Relaxed structures: Fm-3m Pt(100) on P42/mnm V8N(100)

10 cells of Pt(100) on 3 of V8N(100), with [021] along [010]; the film is strained by +0.7% and −1.5% in the plane and +0.7% along its normal. The learned potential PET-MAD placed the film on the substrate, for up to three pairs of terminations. DFT then relaxed up to 6 Å on each side of the interface, with the rest of the substrate held and the rest of the film rigid, and the same atoms of each slab alone.

The strained slab of Fm-3m Pt(100) alone (Pt60), relaxed in r2SCAN+rVV10:
60
Lattice="0 8.6726 0 -8.8615 0 0 0 0 23.04" pbc="T T F"
Pt -4.559 0.115 6.67
Pt -1.9 0.982 6.669
Pt -8.103 1.849 6.669
Pt -5.445 2.716 6.67
Pt -2.787 3.583 6.669
Pt -0.127 4.452 6.669
Pt -6.33 5.318 6.67
Pt -3.672 6.186 6.669
Pt -1.014 7.053 6.669
Pt -7.217 7.92 6.67
Pt -0.127 0.114 8.593
Pt -6.33 0.981 8.593
Pt -3.672 1.848 8.593
Pt -1.013 2.716 8.593
Pt -7.216 3.583 8.593
Pt -4.558 4.45 8.593
Pt -1.899 5.317 8.593
Pt -8.102 6.185 8.593
Pt -5.444 7.052 8.593
Pt -2.785 7.919 8.593
Pt -4.556 0.112 10.549
Pt -1.898 0.98 10.549
Pt -8.101 1.847 10.549
Pt -5.442 2.714 10.549
Pt -2.784 3.581 10.549
Pt -0.125 4.449 10.549
Pt -6.328 5.316 10.549
Pt -3.67 6.183 10.549
Pt -1.012 7.05 10.549
Pt -7.215 7.918 10.549
Pt -0.124 0.111 12.503
Pt -6.327 0.979 12.503
Pt -3.669 1.846 12.503
Pt -1.01 2.713 12.503
Pt -7.213 3.58 12.503
Pt -4.555 4.448 12.503
Pt -1.896 5.315 12.503
Pt -8.099 6.182 12.503
Pt -5.441 7.049 12.503
Pt -2.782 7.917 12.503
Pt -4.554 0.111 14.476
Pt -1.896 0.978 14.476
Pt -8.099 1.846 14.476
Pt -5.44 2.713 14.476
Pt -2.782 3.58 14.476
Pt -0.124 4.447 14.476
Pt -6.327 5.315 14.476
Pt -3.668 6.182 14.476
Pt -1.01 7.049 14.476
Pt -7.213 7.916 14.476
Pt -0.125 0.113 16.4
Pt -6.328 0.981 16.4
Pt -3.669 1.848 16.4
Pt -1.011 2.715 16.4
Pt -7.214 3.582 16.4
Pt -4.556 4.45 16.4
Pt -1.897 5.317 16.4
Pt -8.1 6.184 16.4
Pt -5.442 7.051 16.4
Pt -2.783 7.919 16.4

The interface (N9Pt60V72), relaxed in r2SCAN+rVV10:
141
Lattice="0 8.6726 0 -8.8615 0 0 0 0 38.4" pbc="T T F"
V -7.387 1.058 7.362
V -4.433 1.058 7.362
V -1.479 1.058 7.362
V -5.911 3.21 7.404
V -2.957 3.21 7.404
V -0.003 3.21 7.404
N -7.389 4.445 7.929
N -4.435 4.445 7.929
N -1.481 4.445 7.929
V -5.91 5.258 9.037
V -2.956 5.258 9.037
V -0.002 5.258 9.037
V -7.39 7.572 9.034
V -4.436 7.572 9.034
V -1.482 7.572 9.034
V -5.909 1.021 9.247
V -2.955 1.021 9.247
V -0.002 1.021 9.247
V -7.385 3.058 9.427
V -4.431 3.058 9.427
V -1.477 3.058 9.427
V -5.908 7.333 10.994
V -2.954 7.333 10.994
V 0 7.333 10.994
V -7.384 5.358 11.26
V -4.43 5.358 11.26
V -1.476 5.358 11.26
V -7.385 0.991 11.423
V -4.431 0.991 11.423
V -1.477 0.991 11.423
V -5.908 3.259 11.402
V -2.954 3.259 11.402
V 0 3.259 11.402
N -5.908 0 12.376
N -2.954 0 12.376
N 0 0 12.376
V -5.908 5.437 13.371
V -2.954 5.437 13.371
V 0 5.437 13.371
V -7.385 7.695 13.354
V -4.431 7.695 13.354
V -1.477 7.695 13.354
V -7.385 3.341 13.476
V -4.431 3.341 13.476
V -1.477 3.341 13.476
V -5.908 1.362 13.737
V -2.954 1.362 13.737
V 0 1.362 13.737
V -7.39 5.703 15.343
V -4.41 5.692 15.363
V -1.492 5.687 15.382
V -5.903 7.693 15.6
V -2.95 7.694 15.614
V -0.002 7.693 15.597
V -7.381 1.141 15.675
V -4.42 1.138 15.694
V -1.478 1.14 15.693
V -2.957 3.344 15.749
V -0.002 3.344 15.741
V -5.908 3.355 15.73
N -7.395 4.336 16.691
N -4.432 4.33 16.72
N -1.486 4.322 16.736
V -5.917 5.43 17.602
V -0.002 5.4 17.633
V -5.88 1.038 17.694
V -2.937 1.062 17.747
V -0.001 1.074 17.695
V -2.963 5.358 17.724
V -7.351 7.601 17.653
V -4.415 7.574 17.694
V -1.479 7.594 17.661
V -4.503 3.048 18.132
V -7.329 3.109 18.143
V -1.461 3.072 18.155
V -8.81 7.536 19.574
Pt -7.348 0.993 19.698
V -2.9 7.578 19.671
Pt -4.409 0.914 19.844
V -4.569 5.295 19.759
V -7.457 5.397 19.759
V -5.842 7.538 19.794
Pt -1.432 0.962 19.898
V -1.509 5.42 20.044
Pt -3.018 3.428 20.197
Pt -8.812 3.454 20.25
Pt -5.986 3.218 20.538
Pt -3.686 6.442 21.687
Pt -1.226 7.346 21.651
Pt -7.467 7.979 21.699
Pt -6.212 5.621 21.762
Pt -3.979 1.916 22.234
Pt -1.385 2.684 22.323
Pt -7.688 3.633 22.934
Pt -6.425 1.334 23.066
Pt -4.497 4.319 23.231
Pt -1.898 5.183 23.212
Pt -0.305 0.531 23.323
Pt -2.959 8.46 23.333
Pt -8.28 6.23 23.442
Pt -5.465 7.484 23.453
Pt -5.576 2.906 25.143
Pt -1.968 1.304 25.246
Pt -8.176 2.124 25.179
Pt -2.886 3.723 25.212
Pt -6.386 5.478 25.202
Pt -3.739 6.353 25.181
Pt -1.171 7.271 25.212
Pt -7.349 8.186 25.232
Pt -4.628 0.444 25.291
Pt -0.253 4.576 25.256
Pt -0.22 0.343 27.184
Pt -6.423 1.21 27.184
Pt -3.764 2.077 27.184
Pt -1.106 2.944 27.184
Pt -7.309 3.812 27.184
Pt -4.65 4.679 27.184
Pt -1.992 5.546 27.184
Pt -8.195 6.413 27.184
Pt -5.536 7.281 27.184
Pt -2.878 8.148 27.184
Pt -4.65 0.342 29.157
Pt -1.991 1.21 29.157
Pt -8.194 2.077 29.157
Pt -5.536 2.944 29.157
Pt -2.878 3.812 29.157
Pt -0.219 4.679 29.157
Pt -6.422 5.546 29.157
Pt -3.764 6.413 29.157
Pt -1.105 7.28 29.157
Pt -7.308 8.148 29.157
Pt -0.22 0.345 31.081
Pt -6.423 1.212 31.081
Pt -3.765 2.079 31.081
Pt -1.106 2.946 31.081
Pt -7.309 3.814 31.081
Pt -4.651 4.681 31.081
Pt -1.993 5.548 31.081
Pt -8.196 6.416 31.081
Pt -5.537 7.283 31.081
Pt -2.879 8.15 31.081

The interface (N9Pt60V72), relaxed in r2SCAN+rVV10:
141
Lattice="0 8.6726 0 -8.8615 0 0 0 0 38.4" pbc="T T F"
V -5.915 1.236 7.181
V -2.961 1.236 7.181
V -0.007 1.236 7.181
V -7.381 3.187 7.272
V -4.427 3.187 7.272
V -1.473 3.187 7.272
V -5.911 7.429 8.623
V -2.958 7.429 8.623
V -0.004 7.429 8.623
V -7.384 5.439 8.997
V -4.43 5.439 8.997
V -1.476 5.439 8.997
V -7.387 1.098 9.175
V -4.433 1.098 9.175
V -1.48 1.098 9.175
V -5.907 3.263 9.177
V -2.954 3.263 9.177
V 0 3.263 9.177
N -5.911 8.632 10.084
N -2.957 8.632 10.084
N -0.003 8.632 10.084
V -8.86 5.497 11.054
V -5.906 5.497 11.054
V -2.952 5.497 11.054
V -7.388 7.683 11.054
V -4.434 7.683 11.054
V -1.481 7.683 11.054
V -7.384 3.375 11.226
V -4.431 3.375 11.226
V -1.477 3.375 11.226
V -5.909 1.338 11.451
V -2.956 1.338 11.451
V -0.002 1.338 11.451
V -7.385 5.698 13.05
V -4.431 5.698 13.05
V -1.477 5.698 13.05
V -5.908 7.677 13.311
V -2.954 7.677 13.311
V 0 7.677 13.311
V -7.385 1.101 13.417
V -4.431 1.101 13.417
V -1.477 1.101 13.417
V -5.908 3.359 13.434
V -2.954 3.359 13.434
V 0 3.359 13.434
N -4.434 4.348 14.405
N -1.472 4.346 14.404
N -7.383 4.353 14.404
V -8.859 5.301 15.412
V -5.905 5.299 15.415
V -2.948 5.291 15.396
V -7.379 7.577 15.423
V -4.42 7.574 15.408
V -1.447 7.56 15.409
V -8.852 0.986 15.477
V -5.896 0.989 15.46
V -2.934 0.977 15.465
V -7.387 2.981 15.729
V -4.431 2.973 15.732
V -1.475 2.966 15.73
V -8.825 7.341 17.445
V -5.896 7.319 17.379
V -2.908 7.266 17.351
V -7.391 5.333 17.643
V -4.47 5.285 17.635
V -1.475 5.278 17.596
V -4.368 0.945 17.686
V -1.439 0.921 17.723
V -7.346 0.952 17.678
V -5.937 3.207 17.729
V -2.966 3.151 17.736
V -0.01 3.209 17.72
N -5.827 0.149 18.692
N -2.901 0.077 18.684
N -8.82 0.2 18.833
V -4.35 7.755 19.496
V -3.02 5.288 19.588
V -0.066 5.346 19.649
V -1.431 7.739 19.587
V -7.277 7.989 19.633
Pt -4.542 3.138 19.762
Pt -1.453 3.18 19.797
Pt -7.414 3.257 19.815
V -6.033 5.432 19.808
Pt -0.309 1.054 21.043
Pt -6.294 1.459 21.371
Pt -1.68 5.866 21.52
Pt -7.973 6.61 21.529
Pt -4.38 5.08 21.635
Pt -5.456 7.54 21.597
Pt -2.791 8.432 21.55
Pt -1.806 1.598 23.24
Pt -8.062 2.434 23.186
Pt -5.394 3.243 23.265
Pt -4.492 0.743 23.37
Pt -2.658 4.067 23.379
Pt -0.056 4.894 23.41
Pt -0.885 7.66 23.43
Pt -7.193 8.536 23.43
Pt -6.318 5.772 23.478
Pt -3.573 6.736 23.549
Pt -6.24 1.563 25.35
Pt -3.574 2.39 25.327
Pt -0.936 3.212 25.342
Pt -0.028 0.688 25.37
Pt -7.182 4.078 25.356
Pt -4.508 4.952 25.372
Pt -1.809 5.845 25.405
Pt -8.029 6.729 25.384
Pt -5.375 7.62 25.396
Pt -2.682 8.508 25.37
Pt -4.477 0.653 27.323
Pt -1.819 1.52 27.323
Pt -8.022 2.388 27.323
Pt -5.364 3.255 27.323
Pt -2.705 4.122 27.323
Pt -0.047 4.989 27.323
Pt -6.25 5.857 27.323
Pt -3.591 6.724 27.323
Pt -0.933 7.591 27.323
Pt -7.136 8.459 27.323
Pt -0.046 0.653 29.296
Pt -6.249 1.52 29.296
Pt -3.591 2.388 29.296
Pt -0.932 3.255 29.296
Pt -7.135 4.122 29.296
Pt -4.477 4.989 29.296
Pt -1.819 5.857 29.296
Pt -8.022 6.724 29.296
Pt -5.363 7.591 29.296
Pt -2.705 8.458 29.296
Pt -4.478 0.655 31.22
Pt -1.82 1.523 31.22
Pt -8.023 2.39 31.22
Pt -5.364 3.257 31.22
Pt -2.706 4.124 31.22
Pt -0.047 4.992 31.22
Pt -6.25 5.859 31.22
Pt -3.592 6.726 31.22
Pt -0.934 7.593 31.22
Pt -7.137 8.461 31.22
